Relaxed point defects in Cu2GaAlS4 (I-4)

Each is one defect in a periodic cell, named by the atoms that it adds and removes. Nearby atoms may have rearranged, and its site needn't be the most stable one. Unless it was free, the lattice is the bulk crystal's, which may come from another functional.

One S vacancy (Al6Cu12Ga6S23, charge +2), loosely relaxed in r2SCAN:
47
Lattice="2.6537 -7.9612 -5.245 2.6537 7.9612 -5.245 7.9612 -2.6537 5.245" pbc="T T T"
Cu 5.279 -2.848 -7.844
Cu 4.942 2.962 -7.529
Al 8.441 -0.617 -7.361
S 6.543 -1.392 -6.585
S 3.976 1.235 -6.594
S 3.821 -3.981 -6.515
Ga 5.687 -4.809 -5.694
Cu 7.986 -2.62 -5.293
Cu 2.688 2.639 -5.315
Ga 5.267 5.28 -5.273
Ga 5.321 0.012 -5.22
S 6.69 1.3 -3.96
S 11.925 -4.056 -3.876
S 6.65 -3.97 -3.877
S 3.997 -1.299 -3.907
S 9.344 -1.345 -3.938
S 4.016 3.918 -3.946
Al 5.388 2.615 -2.7
Cu 7.967 -5.379 -2.618
Al 10.593 -2.707 -2.633
Al 5.286 -2.625 -2.628
Cu 2.639 0.047 -2.643
Cu 8 -0.031 -2.625
S 4.009 1.375 -1.379
S 9.287 -9.222 -1.305
S 6.624 -6.699 -1.29
S 4.012 -3.975 -1.324
S 9.241 -3.972 -1.341
S 1.328 -1.297 -1.323
S 6.616 -1.325 -1.347
S 9.315 1.346 -1.35
S 6.636 3.939 -1.343
Cu 10.243 4.995 -0.29
Cu 5.345 0.053 -0.053
Cu 5.337 -5.288 0.018
Cu 10.584 -5.179 0.03
Ga 7.936 -2.633 -0.017
Ga 7.971 2.61 -0.011
Ga 8.023 -7.9 0.09
S 3.946 -1.27 1.198
S 9.282 -6.52 1.344
S 6.605 -3.921 1.336
S 9.283 -1.303 1.278
S 6.645 1.303 1.309
Al 7.923 -5.232 2.626
Cu 5.215 -2.526 2.642
Al 7.959 -0.034 2.566

One S vacancy (Al6Cu12Ga6S23, charge -2), loosely relaxed in r2SCAN:
47
Lattice="2.6537 -7.9612 -5.245 2.6537 7.9612 -5.245 7.9612 -2.6537 5.245" pbc="T T T"
Cu 5.337 -2.527 -7.954
Al 7.551 0.17 -7.882
Cu 5.873 1.973 -7.789
S 3.941 -3.868 -6.743
S 6.656 -1.411 -6.456
S 3.963 1.276 -6.549
Ga 4.9 -5.617 -5.351
Cu 7.928 -2.803 -5.153
Ga 5.297 -0.071 -5.234
Cu 2.658 2.669 -5.248
Cu 3.38 -7.317 -4.656
S 6.464 -4.14 -3.998
S 11.982 -3.823 -4.016
S 6.638 1.324 -3.961
S 4.031 3.991 -3.957
S 3.965 -1.391 -3.923
S 9.292 -1.363 -3.921
Al 5.309 -2.761 -2.698
Al 5.336 2.651 -2.662
Cu 7.893 -5.326 -2.648
Al 10.623 -2.668 -2.638
Cu 2.639 0.002 -2.646
Cu 7.954 -0.014 -2.612
S 3.962 -4.031 -1.385
S 9.271 -3.974 -1.359
S 6.564 -1.39 -1.36
S 4.046 1.354 -1.441
S 6.646 3.985 -1.36
S 9.385 -9.228 -1.262
S 6.589 -6.72 -1.35
S 1.288 -1.264 -1.258
S 9.304 1.376 -1.338
Ga 7.957 -7.944 -0.01
Cu 10.576 -5.372 -0.019
Cu 5.349 -5.314 -0.031
Ga 2.681 -2.62 -0.042
Ga 7.946 -2.646 -0.038
Cu 5.234 -0.013 -0.03
Ga 7.99 2.715 0.006
S 6.619 1.336 1.245
S 6.642 -3.95 1.332
S 9.226 -1.295 1.298
S 9.271 -6.653 1.374
S 3.833 -1.207 1.357
Al 7.997 -5.26 2.63
Cu 5.29 -2.493 2.629
Al 7.923 0.077 2.598

One S vacancy (Al6Cu12Ga6S23, charge +1, atomic moments summing to 0.7 μB), loosely relaxed in r2SCAN:
47
Lattice="2.6537 -7.9612 -5.245 2.6537 7.9612 -5.245 7.9612 -2.6537 5.245" pbc="T T T"
Cu 5.255 -2.854 -7.833
Cu 4.938 2.972 -7.496
Al 8.495 -0.673 -7.322
S 6.533 -1.341 -6.605
S 3.963 1.23 -6.588
S 3.772 -4.016 -6.478
Ga 5.966 -4.532 -5.986
Cu 7.961 -2.624 -5.294
Ga 5.271 5.259 -5.292
Ga 5.319 0.016 -5.206
S 6.666 1.331 -3.95
S 4.011 3.923 -3.969
S 11.918 -4.05 -3.878
S 4.005 -1.314 -3.91
S 9.335 -1.345 -3.934
S 6.638 -3.993 -3.846
Al 5.326 -2.639 -2.651
Cu 2.635 0.031 -2.651
Cu 7.966 -5.37 -2.607
Al 10.581 -2.712 -2.629
Cu 7.98 -0.018 -2.635
Al 5.319 2.59 -2.646
Cu 7.846 5.434 -2.606
S 4.006 1.293 -1.36
S 9.269 -9.229 -1.312
S 6.641 -6.714 -1.286
S 4.035 -3.971 -1.334
S 9.247 -3.968 -1.318
S 1.316 -1.307 -1.326
S 6.623 -1.326 -1.342
S 9.302 1.344 -1.345
S 6.651 3.918 -1.339
Cu 10.236 4.997 -0.294
Cu 10.634 -0.018 -0.062
Cu 5.344 -5.304 0.007
Cu 10.58 -5.195 0.043
Ga 7.938 -2.624 -0.014
Cu 5.349 0.031 -0.045
Ga 7.957 2.6 0.006
Ga 8.029 -7.904 0.101
S 3.932 -1.275 1.19
S 6.599 -3.923 1.332
S 9.271 -1.302 1.295
S 6.628 1.296 1.316
S 9.274 -6.522 1.366
Al 7.908 -5.233 2.633
Al 7.963 -0.005 2.593

One S vacancy (Al6Cu12Ga6S23, charge -1, atomic moments summing to 0.7 μB), loosely relaxed in r2SCAN:
47
Lattice="2.6537 -7.9612 -5.245 2.6537 7.9612 -5.245 7.9612 -2.6537 5.245" pbc="T T T"
Cu 5.315 -2.595 -7.904
Al 7.617 0.113 -7.932
S 3.934 -3.921 -6.664
S 4.055 1.304 -6.639
S 6.641 -1.374 -6.486
Cu 2.704 2.635 -5.292
Ga 4.881 -5.516 -5.178
Cu 7.934 -2.761 -5.179
Ga 5.295 -0.04 -5.23
Cu 3.26 -7.447 -4.82
S 6.474 -4.085 -3.981
S 12.002 -3.858 -3.987
S 3.957 -1.355 -3.922
S 9.292 -1.352 -3.928
S 6.593 1.34 -3.913
S 4.009 3.968 -3.936
Cu 3.227 -5.905 -2.87
Al 5.297 -2.71 -2.67
Cu 7.895 -5.313 -2.647
Al 10.639 -2.65 -2.647
Cu 2.639 0.014 -2.62
Cu 7.957 0.002 -2.614
Al 5.275 2.643 -2.589
S 6.568 -6.703 -1.368
S 3.959 -4.038 -1.409
S 9.283 -3.951 -1.366
S 9.399 -9.249 -1.256
S 6.572 -1.363 -1.342
S 3.937 1.382 -1.315
S 9.321 1.371 -1.339
S 6.642 3.973 -1.338
S 1.307 -1.273 -1.233
Ga 7.945 -7.943 -0.023
Cu 5.311 -5.319 -0.017
Cu 10.558 -5.336 -0.011
Ga 2.683 -2.667 -0.016
Ga 7.952 -2.641 -0.033
Cu 5.239 0.005 -0.013
Ga 8.005 2.699 0.002
S 6.654 -3.972 1.324
S 9.258 -1.295 1.286
S 6.637 1.341 1.27
S 9.29 -6.674 1.366
S 3.86 -1.247 1.359
Al 8.006 -5.268 2.631
Cu 5.324 -2.556 2.635
Al 7.942 0.052 2.591

One Ga vacancy (Al6Cu12Ga5S24, charge -3), relaxed in r2SCAN:
47
Lattice="2.6537 -7.9612 -5.245 2.6537 7.9612 -5.245 7.9612 -2.6537 5.245" pbc="T T T"
Cu 5.298 0.004 -10.46
Cu 5.379 -2.612 -7.856
Al 7.907 -0.089 -7.829
Cu 5.254 2.618 -7.841
S 3.97 -3.993 -6.583
S 6.612 -1.247 -6.558
S 4.001 1.263 -6.545
Ga 5.326 -5.301 -5.257
Cu 7.899 -2.601 -5.306
Cu 2.699 2.596 -5.291
Cu 2.698 -2.612 -5.183
Ga 10.558 0.005 -5.229
Cu 7.922 2.602 -5.166
Ga 5.311 5.259 -5.246
S 4.049 -1.306 -3.95
S 4.025 -6.639 -3.931
S 6.604 -3.96 -3.92
S 11.899 -3.962 -3.906
S 9.274 -1.35 -3.932
S 6.57 1.288 -3.946
S 4.007 3.947 -3.921
Al 5.21 -2.611 -2.681
Al 5.403 2.598 -2.697
Cu 7.959 -5.295 -2.623
Al 10.661 -2.546 -2.572
Cu 2.697 -0.071 -2.638
Cu 7.931 0.052 -2.644
Al 10.62 2.638 -2.621
Cu 7.954 5.302 -2.627
S 9.291 -9.25 -1.321
S 6.616 -6.66 -1.348
S 4.007 -3.988 -1.318
S 9.314 -3.951 -1.339
S 1.303 -1.36 -1.305
S 6.627 -1.375 -1.336
S 4.002 1.368 -1.344
S 9.31 1.355 -1.304
S 6.608 3.972 -1.311
Ga 7.972 -2.658 -0.018
Cu 5.32 0.003 -0.034
Ga 7.97 2.687 -0.017
S 9.253 -6.621 1.3
S 6.67 -3.999 1.322
S 3.971 -1.315 1.288
S 9.268 -1.324 1.335
S 6.666 1.315 1.313
Al 7.974 0.001 2.62

One Ga vacancy (Al6Cu12Ga5S24, charge -2, atomic moments summing to 0.9 μB), relaxed in r2SCAN:
47
Lattice="2.6537 -7.9612 -5.245 2.6537 7.9612 -5.245 7.9612 -2.6537 5.245" pbc="T T T"
Cu 5.304 0.004 -10.463
Cu 5.382 -2.631 -7.859
Al 7.911 -0.076 -7.832
Cu 5.25 2.634 -7.849
S 3.967 -3.996 -6.575
S 6.606 -1.268 -6.569
S 4.004 1.287 -6.56
Ga 5.329 -5.301 -5.255
Cu 7.9 -2.597 -5.307
Cu 2.696 2.6 -5.298
Cu 2.698 -2.614 -5.176
Ga 10.57 -0.003 -5.238
Cu 7.905 2.598 -5.172
Ga 5.316 5.275 -5.245
S 6.558 1.291 -3.951
S 4.022 -6.637 -3.928
S 6.606 -3.957 -3.916
S 11.911 -3.969 -3.91
S 4.044 -1.308 -3.949
S 9.281 -1.347 -3.922
S 4.013 3.944 -3.924
Al 5.221 -2.606 -2.678
Cu 7.924 0.061 -2.657
Al 5.398 2.599 -2.676
Cu 7.954 -5.295 -2.621
Al 10.662 -2.577 -2.574
Cu 2.697 -0.069 -2.643
S 9.294 -9.26 -1.322
S 6.616 -6.661 -1.339
S 4.006 -3.981 -1.316
S 9.313 -3.958 -1.332
S 1.308 -1.355 -1.307
S 6.629 -1.365 -1.337
S 9.305 1.348 -1.31
S 3.998 1.363 -1.341
S 6.615 3.982 -1.308
Ga 7.971 -2.656 -0.016
Cu 5.315 -0.001 -0.031
Ga 7.961 2.682 -0.005
S 9.258 -6.622 1.302
S 6.668 -4.004 1.314
S 3.971 -1.314 1.299
S 9.268 -1.321 1.336
S 6.659 1.313 1.315
Al 7.97 -5.315 2.624
Cu 5.307 -2.663 2.61
Al 7.967 0.003 2.624

One Al vacancy (Al5Cu12Ga6S24, charge -3), relaxed in r2SCAN:
47
Lattice="2.6537 -7.9612 -5.245 2.6537 7.9612 -5.245 7.9612 -2.6537 5.245" pbc="T T T"
Cu 5.311 -0.013 -10.477
Cu 5.36 -2.707 -7.92
Al 7.957 -0.047 -7.877
Cu 5.293 2.66 -7.836
S 6.65 -1.33 -6.569
S 3.979 -4.015 -6.548
S 3.966 1.288 -6.544
Ga 5.378 -5.419 -5.303
Cu 8.024 -2.702 -5.261
Ga 10.614 -0.014 -5.252
Cu 2.666 -2.651 -5.242
Ga 5.426 0.056 -5.184
Cu 7.92 2.582 -5.224
Cu 2.68 2.734 -5.22
Ga 5.194 5.241 -5.172
S 3.991 -6.65 -3.89
S 6.585 -3.967 -3.919
S 11.931 -3.983 -3.898
S 4.005 -1.324 -3.932
S 9.323 -1.339 -3.911
S 6.579 1.373 -3.89
S 4.039 3.917 -3.885
Cu 7.915 0.029 -2.694
Cu 7.966 -5.306 -2.647
Al 5.283 -2.649 -2.628
Al 10.651 -2.646 -2.627
Cu 2.689 0.053 -2.557
Al 10.579 2.659 -2.616
Cu 7.925 5.269 -2.545
S 1.305 -1.347 -1.354
S 4.032 1.392 -1.36
S 6.584 3.919 -1.357
S 9.324 -9.251 -1.336
S 6.631 -6.677 -1.344
S 3.984 -3.937 -1.317
S 9.302 -3.946 -1.335
S 6.615 -1.345 -1.326
S 9.277 1.354 -1.337
Ga 7.903 2.755 -0.076
Ga 7.947 -2.64 0
Cu 5.229 0.042 -0.014
S 9.253 -6.615 1.322
S 6.637 -3.993 1.301
S 3.954 -1.339 1.317
S 9.273 -1.311 1.309
S 6.677 1.316 1.308
Al 7.989 0.03 2.606

One Al vacancy (Al5Cu12Ga6S24, charge -2, atomic moments summing to 0.9 μB), relaxed in r2SCAN:
47
Lattice="2.6537 -7.9612 -5.245 2.6537 7.9612 -5.245 7.9612 -2.6537 5.245" pbc="T T T"
Cu 5.362 -2.712 -7.924
Al 7.953 -0.033 -7.873
Cu 5.298 2.658 -7.841
S 6.654 -1.332 -6.567
S 3.985 -4.015 -6.548
S 3.97 1.29 -6.543
Ga 5.38 -5.413 -5.296
Cu 8.031 -2.707 -5.272
Cu 2.672 -2.652 -5.24
Ga 5.414 0.048 -5.181
Cu 7.915 2.581 -5.234
Cu 2.654 2.724 -5.236
Ga 5.22 5.249 -5.184
Cu 2.655 7.953 -5.239
S 3.992 -6.648 -3.896
S 6.594 -3.967 -3.922
S 11.942 -3.978 -3.895
S 4.002 -1.319 -3.926
S 9.319 -1.343 -3.917
S 6.595 1.376 -3.891
S 4.009 3.915 -3.919
Cu 7.926 0.033 -2.684
Cu 7.965 -5.31 -2.65
Al 5.29 -2.65 -2.633
Al 10.644 -2.652 -2.615
Al 10.592 2.661 -2.619
Cu 7.918 5.271 -2.55
Cu 2.684 0.068 -2.547
S 4.037 1.394 -1.362
S 6.587 3.914 -1.365
S 9.318 -9.255 -1.335
S 6.631 -6.669 -1.341
S 9.299 -3.957 -1.332
S 3.988 -3.939 -1.319
S 1.313 -1.346 -1.343
S 6.618 -1.345 -1.324
S 9.271 1.365 -1.328
Ga 7.892 2.761 -0.054
Ga 7.964 -7.968 -0.008
Ga 7.947 -2.656 0.004
Cu 5.227 0.033 -0.02
S 9.26 -6.617 1.325
S 6.633 -3.995 1.311
S 3.951 -1.335 1.322
S 9.266 -1.318 1.318
S 6.671 1.311 1.306
Al 7.981 0.031 2.616

One interstitial S atom (Al6Cu12Ga6S25, charge -2), loosely relaxed in r2SCAN:
49
Lattice="2.6537 -7.9612 -5.245 2.6537 7.9612 -5.245 7.9612 -2.6537 5.245" pbc="T T T"
Al 8.007 -0.091 -7.763
Cu 5.319 2.519 -7.816
Cu 5.599 -2.899 -7.626
S 3.934 1.159 -6.581
S 6.676 -1.349 -6.45
S 4.135 -4.116 -6.25
Ga 5.304 5.235 -5.273
Ga 5.263 -0.047 -5.208
Cu 8.036 2.528 -5.242
Ga 5.427 -5.451 -5.062
Cu 2.645 -2.778 -5.126
Cu 7.973 -2.712 -5.111
Ga 10.746 -0.521 -5.119
S 11.58 -2.676 -4.677
S 3.986 3.886 -3.993
S 3.982 -1.375 -3.852
S 6.561 1.336 -3.915
S 4.074 -6.773 -3.842
S 6.677 -4.058 -3.774
S 9.051 -1.335 -3.643
S 11.521 -5.162 -3.252
Al 10.576 -2.866 -2.7
Cu 2.545 0.078 -2.69
Al 10.609 2.546 -2.679
Al 5.295 -2.728 -2.595
Al 5.273 2.656 -2.625
Cu 7.983 -5.48 -2.476
Cu 7.772 0.071 -2.489
S 9.54 -8.954 -1.712
S 1.359 -1.447 -1.419
S 3.948 1.316 -1.376
S 6.575 4.045 -1.408
S 4.01 -4.067 -1.303
S 6.533 -1.421 -1.256
S 9.23 1.403 -1.333
S 6.703 -6.887 -1.182
S 9.276 -4.032 -1.193
Cu 0.302 0.248 -0.413
Cu 10.617 -0.023 -0.151
Cu 5.118 -0.132 -0.054
Ga 7.866 2.76 -0.019
Ga 7.973 -2.631 0.058
S 6.372 1.308 1.075
S 6.663 -4.034 1.328
S 3.901 -1.411 1.333
S 9.257 -1.166 1.26
S 9.245 -6.808 1.358
Al 8.084 0.564 2.419
Cu 5.448 -2.544 2.603

One interstitial S atom (Al6Cu12Ga6S25, charge -1, atomic moments summing to 0.8 μB), loosely relaxed in r2SCAN:
49
Lattice="2.6537 -7.9612 -5.245 2.6537 7.9612 -5.245 7.9612 -2.6537 5.245" pbc="T T T"
Al 8.009 -0.087 -7.769
Cu 5.317 2.526 -7.827
Cu 5.575 -2.897 -7.61
S 3.952 1.169 -6.578
S 6.677 -1.343 -6.455
S 4.112 -4.093 -6.267
Ga 5.313 5.22 -5.262
Ga 5.262 -0.055 -5.193
Cu 8.029 2.53 -5.237
Ga 5.435 -5.434 -5.078
Cu 2.631 -2.761 -5.124
Cu 7.962 -2.722 -5.128
Ga 10.697 -0.47 -5.132
S 11.603 -2.663 -4.724
S 3.985 3.885 -3.979
S 6.574 1.318 -3.91
S 4.075 -6.754 -3.849
S 6.67 -4.05 -3.778
S 3.968 -1.375 -3.842
S 9.071 -1.366 -3.662
S 11.532 -5.091 -3.268
Al 10.615 -2.848 -2.68
Cu 2.533 0.064 -2.658
Al 10.606 2.542 -2.681
Al 5.286 -2.728 -2.585
Al 5.283 2.639 -2.632
Cu 7.992 -5.451 -2.485
Cu 7.788 0.033 -2.495
S 9.507 -8.971 -1.711
S 1.349 -1.454 -1.397
S 3.955 1.312 -1.366
S 6.579 4.019 -1.399
S 4.007 -4.074 -1.299
S 6.536 -1.426 -1.251
S 9.246 1.363 -1.337
S 6.701 -6.864 -1.197
S 9.28 -4.016 -1.198
Cu 0.296 0.31 -0.436
Cu 5.131 -0.121 -0.054
Cu 10.622 -0.04 -0.127
Ga 7.869 2.702 -0.043
Ga 7.969 -2.638 0.061
S 6.39 1.291 1.109
S 9.242 -6.807 1.349
S 6.661 -4.039 1.332
S 3.905 -1.408 1.333
S 9.257 -1.176 1.28
Al 8.101 0.544 2.425
Cu 5.417 -2.563 2.603

One interstitial Ga atom (Al6Cu12Ga7S24, charge +3), relaxed in r2SCAN:
49
Lattice="2.6537 -7.9612 -5.245 2.6537 7.9612 -5.245 7.9612 -2.6537 5.245" pbc="T T T"
Cu 5.31 -2.626 -7.913
Al 7.669 -0.017 -7.885
Cu 5.257 2.66 -7.863
S 3.955 1.311 -6.572
S 4.06 -3.946 -6.522
S 6.573 -1.345 -6.513
Ga 5.193 5.143 -5.422
Ga 5.373 -5.295 -5.234
Cu 7.931 -2.667 -5.22
Cu 2.696 -2.649 -5.227
Ga 5.25 0.008 -5.22
Cu 2.72 7.846 -5.169
Cu 7.877 2.754 -5.142
Ga 10.59 -0.016 -4.993
S 3.918 -6.58 -3.983
S 6.668 -4.007 -3.88
S 11.901 -3.959 -3.927
S 4.004 -1.355 -3.898
S 9.244 -1.385 -3.87
S 6.627 1.319 -3.938
S 3.979 3.97 -3.933
Ga 7.946 -7.944 -2.773
Al 5.326 2.655 -2.666
Cu 8.001 -5.36 -2.601
Al 10.598 -2.669 -2.583
Al 5.341 -2.649 -2.637
Cu 2.717 -0.002 -2.589
Cu 7.936 0.008 -2.598
S 4.015 -4.004 -1.381
S 1.316 -1.331 -1.362
S 9.304 1.35 -1.352
S 6.589 4.032 -1.366
S 9.326 -9.166 -1.343
S 6.564 -6.754 -1.319
S 9.309 -4.001 -1.297
S 6.631 -1.351 -1.3
S 4.034 1.361 -1.319
Ga 8.05 2.807 -0.18
Ga 7.989 -2.652 -0.013
Cu 5.328 0.004 0.004
Cu 10.611 0.016 -0.011
S 9.285 -6.572 1.329
S 6.646 -3.953 1.309
S 9.36 -1.367 1.301
S 3.776 -1.295 1.279
S 6.835 1.321 1.31
Al 7.94 -5.282 2.602
Cu 5.283 -2.602 2.571
Al 8.247 0.021 2.616

One interstitial Ga atom (Al6Cu12Ga7S24, charge +1), loosely relaxed in r2SCAN:
49
Lattice="2.6537 -7.9612 -5.245 2.6537 7.9612 -5.245 7.9612 -2.6537 5.245" pbc="T T T"
Al 7.949 -0.036 -7.888
Cu 4.717 -2.185 -7.312
S 4.035 1.269 -6.666
S 6.642 -1.327 -6.549
S 3.857 -4.083 -6.403
Cu 7.981 -2.692 -5.282
Cu 7.939 2.629 -5.277
Ga 5.348 -5.356 -5.197
Ga 5.327 0.022 -5.226
S 4.259 3.743 -4.129
S 6.633 -3.964 -3.952
S 11.851 -3.827 -3.952
S 9.276 -1.326 -3.987
S 4.005 -6.677 -3.928
S 3.997 -1.305 -3.925
S 6.676 1.293 -3.923
Ga 1.971 4.075 -3.829
Cu 2.679 -5.276 -2.684
Al 5.321 -2.648 -2.674
Cu 7.898 -5.313 -2.619
Al 10.526 -2.59 -2.632
Cu 7.957 -0.08 -2.64
Cu 2.619 -0.032 -2.612
Al 5.392 2.572 -2.594
Cu 7.95 5.287 -2.638
S 9.282 -9.289 -1.358
S 4.031 -3.967 -1.393
S 9.262 -3.966 -1.362
S 3.965 1.334 -1.357
S 9.285 1.325 -1.43
S 6.592 -6.681 -1.342
S 1.283 -1.376 -1.322
S 6.595 -1.352 -1.332
S 6.65 3.925 -1.326
Cu 10.44 -0.314 -0.284
Ga 2.724 -2.636 -0.092
Ga 7.962 -7.961 -0.039
Cu 10.597 -5.214 0.008
Ga 7.881 -2.721 -0.043
Cu 5.256 -0.022 -0.025
Ga 7.927 2.593 0.027
S 9.268 -6.619 1.284
S 6.607 -4.024 1.302
S 9.21 -1.427 1.306
S 3.953 -1.347 1.315
S 6.537 1.303 1.318
Al 7.962 -5.314 2.561
Al 7.899 -0.009 2.57
Cu 7.972 -2.624 5.218

One interstitial Ga atom (Al6Cu12Ga7S24, charge +2, atomic moments summing to 0.8 μB), loosely relaxed in r2SCAN:
49
Lattice="2.6537 -7.9612 -5.245 2.6537 7.9612 -5.245 7.9612 -2.6537 5.245" pbc="T T T"
Al 7.941 -0.024 -7.896
Cu 4.69 -2.156 -7.29
S 6.623 -1.306 -6.553
S 3.984 1.279 -6.634
S 3.878 -4.131 -6.49
Cu 7.945 -2.66 -5.264
Ga 5.365 -5.383 -5.19
Ga 5.317 0.035 -5.214
S 4.238 3.788 -4.115
S 6.641 -3.982 -3.953
S 11.856 -3.892 -3.988
S 9.275 -1.325 -3.969
S 3.98 -6.667 -3.928
S 4 -1.334 -3.945
S 6.675 1.308 -3.923
Ga 1.995 4.132 -3.742
Cu 2.645 -5.294 -2.655
Al 5.327 -2.665 -2.674
Cu 7.917 -5.348 -2.632
Al 10.529 -2.609 -2.638
Cu 7.954 -0.056 -2.626
Cu 2.645 -0.049 -2.628
Al 5.373 2.562 -2.594
S 4.022 -3.974 -1.391
S 9.275 -3.986 -1.373
S 3.975 1.311 -1.352
S 9.278 1.349 -1.392
S 6.595 3.976 -1.356
S 9.248 -9.333 -1.329
S 6.595 -6.683 -1.345
S 1.288 -1.366 -1.336
S 6.608 -1.364 -1.337
Ga 7.903 -2.726 -0.055
Ga 2.747 -2.601 -0.118
Cu 10.507 -0.181 -0.14
Ga 7.857 2.638 -0.06
Ga 7.949 -7.96 -0.032
Cu 5.29 -5.323 -0.036
Cu 10.625 -5.261 -0.042
Cu 0.017 0.004 -0.022
Cu 5.292 -0.023 -0.015
S 9.287 -6.626 1.267
S 6.622 -4.023 1.293
S 9.227 -1.418 1.32
S 3.958 -1.33 1.31
S 6.598 1.296 1.308
Al 7.977 -5.312 2.552
Cu 5.296 -2.683 2.573
Al 7.845 -0.103 2.581

One interstitial Al atom (Al7Cu12Ga6S24, charge +3), loosely relaxed in r2SCAN:
49
Lattice="2.6537 -7.9612 -5.245 2.6537 7.9612 -5.245 7.9612 -2.6537 5.245" pbc="T T T"
Cu 5.308 -2.632 -7.906
Al 7.675 -0.012 -7.883
Cu 5.269 2.661 -7.861
S 3.959 1.319 -6.57
S 4.048 -3.951 -6.522
S 6.575 -1.341 -6.516
Ga 5.202 5.147 -5.418
Ga 5.369 -5.297 -5.238
Cu 7.927 -2.656 -5.22
Cu 2.691 -2.649 -5.225
Ga 5.252 0.01 -5.221
Cu 2.658 2.674 -5.249
Cu 2.724 7.826 -5.158
Cu 7.877 2.758 -5.141
Ga 10.59 -0.01 -5.001
S 3.92 -6.586 -3.985
S 6.657 -3.997 -3.89
S 11.895 -3.965 -3.917
S 4.003 -1.352 -3.9
S 9.248 -1.378 -3.876
S 6.628 1.321 -3.939
S 3.987 3.98 -3.929
Al 7.948 -7.95 -2.766
Al 5.323 2.649 -2.668
Cu 8.011 -5.31 -2.611
Al 10.6 -2.658 -2.582
Al 5.339 -2.643 -2.638
Cu 2.71 -0.002 -2.598
Cu 7.941 0.012 -2.601
S 9.292 -9.16 -1.374
S 6.603 -6.757 -1.364
S 4.022 -3.999 -1.376
S 1.322 -1.33 -1.356
S 9.316 -3.99 -1.293
S 6.638 -1.352 -1.308
S 9.3 1.346 -1.339
S 4.023 1.362 -1.33
S 6.576 4.015 -1.348
Ga 8.049 2.802 -0.167
Cu 5.322 0.001 -0.05
Ga 7.985 -2.654 -0.011
S 9.286 -6.576 1.334
S 6.652 -3.964 1.313
S 9.353 -1.363 1.299
S 3.831 -1.273 1.314
S 6.776 1.288 1.334
Al 7.941 -5.287 2.614
Cu 5.277 -2.656 2.586
Al 8.235 0.014 2.619

One interstitial Al atom (Al7Cu12Ga6S24, charge +2, atomic moments summing to 0.6 μB), relaxed in r2SCAN:
49
Lattice="2.6537 -7.9612 -5.245 2.6537 7.9612 -5.245 7.9612 -2.6537 5.245" pbc="T T T"
Cu 5.316 -2.641 -7.904
Al 7.739 -0.027 -7.886
Cu 5.272 2.65 -7.872
S 3.967 1.307 -6.568
S 4.036 -3.967 -6.534
S 6.594 -1.341 -6.523
Ga 5.194 5.174 -5.365
Ga 5.366 -5.301 -5.237
Cu 7.945 -2.675 -5.231
Cu 2.689 -2.647 -5.243
Ga 5.27 0.004 -5.218
Cu 7.892 2.727 -5.165
Cu 2.719 7.897 -5.201
Ga 10.597 -0.014 -4.999
S 3.958 -6.595 -3.962
S 6.654 -3.993 -3.888
S 11.946 -3.932 -3.918
S 3.998 -1.351 -3.905
S 9.256 -1.391 -3.871
S 6.617 1.326 -3.923
S 3.947 3.933 -3.932
Al 7.949 -7.942 -2.727
Al 5.313 2.664 -2.656
Cu 7.982 -5.33 -2.591
Al 5.315 -2.66 -2.629
Al 10.621 -2.674 -2.591
Cu 2.692 -0.001 -2.604
Cu 7.942 0.006 -2.606
S 4.001 -4.005 -1.365
S 1.299 -1.328 -1.364
S 9.323 1.352 -1.378
S 6.603 4.017 -1.365
S 9.338 -9.192 -1.3
S 6.558 -6.728 -1.275
S 9.308 -3.987 -1.304
S 6.624 -1.355 -1.319
S 4.017 1.359 -1.329
Ga 8.065 2.78 -0.131
Ga 7.973 -2.648 -0.015
Cu 5.319 0.008 -0.045
Cu 10.599 0.001 -0.036
S 9.296 -6.574 1.329
S 6.633 -3.948 1.305
S 9.328 -1.353 1.299
S 3.821 -1.317 1.271
S 6.788 1.344 1.285
Al 7.944 -5.272 2.591
Cu 5.296 -2.603 2.605
Al 8.175 0.029 2.601

S in place of one Cu atom (Al6Cu11Ga6S25, charge +1), loosely relaxed in r2SCAN:
48
Lattice="2.6537 -7.9612 -5.245 2.6537 7.9612 -5.245 7.9612 -2.6537 5.245" pbc="T T T"
S 4.716 2.174 -8.146
Cu 5.293 -2.658 -7.86
S 6.633 -1.292 -6.594
S 3.983 -4 -6.533
S 3.755 1.247 -6.481
Cu 7.935 -2.649 -5.265
Ga 10.557 -0.048 -5.286
Ga 5.375 -5.291 -5.247
Cu 2.664 -2.643 -5.213
Ga 5.416 -0.009 -5.181
Cu 2.607 2.729 -5.154
S 4.167 -6.837 -4.074
S 11.917 -3.976 -3.92
S 6.634 -3.95 -3.908
S 4.027 -1.3 -3.927
S 9.249 -1.327 -3.929
S 6.655 1.405 -3.939
S 4.025 4.012 -3.925
Al 10.509 -2.726 -2.691
Al 5.389 -8.009 -2.618
Cu 7.948 -5.314 -2.627
Al 5.351 -2.608 -2.594
Cu 2.708 0.032 -2.613
Cu 7.972 0.066 -2.628
Al 5.323 2.692 -2.626
Al 10.58 2.743 -2.548
S 9.329 -9.267 -1.293
S 6.617 -6.649 -1.324
S 9.271 -3.999 -1.293
S 4.073 -3.881 -1.316
S 1.386 -1.346 -1.341
S 6.681 -1.293 -1.326
S 4.048 1.363 -1.327
S 9.296 1.378 -1.309
S 6.635 3.978 -1.308
Cu 10.624 5.216 -0.06
Cu 5.335 -5.247 -0.024
Ga 2.737 -2.645 -0.008
Ga 7.964 -2.623 0.008
Cu 5.341 -0.002 0.006
Ga 7.933 2.652 0.024
S 9.159 -6.537 1.277
S 6.667 -3.971 1.323
S 4.044 -1.338 1.337
S 6.654 1.312 1.347
S 9.278 -1.311 1.354
Al 7.97 0.013 2.646
Cu 5.353 -2.664 2.652
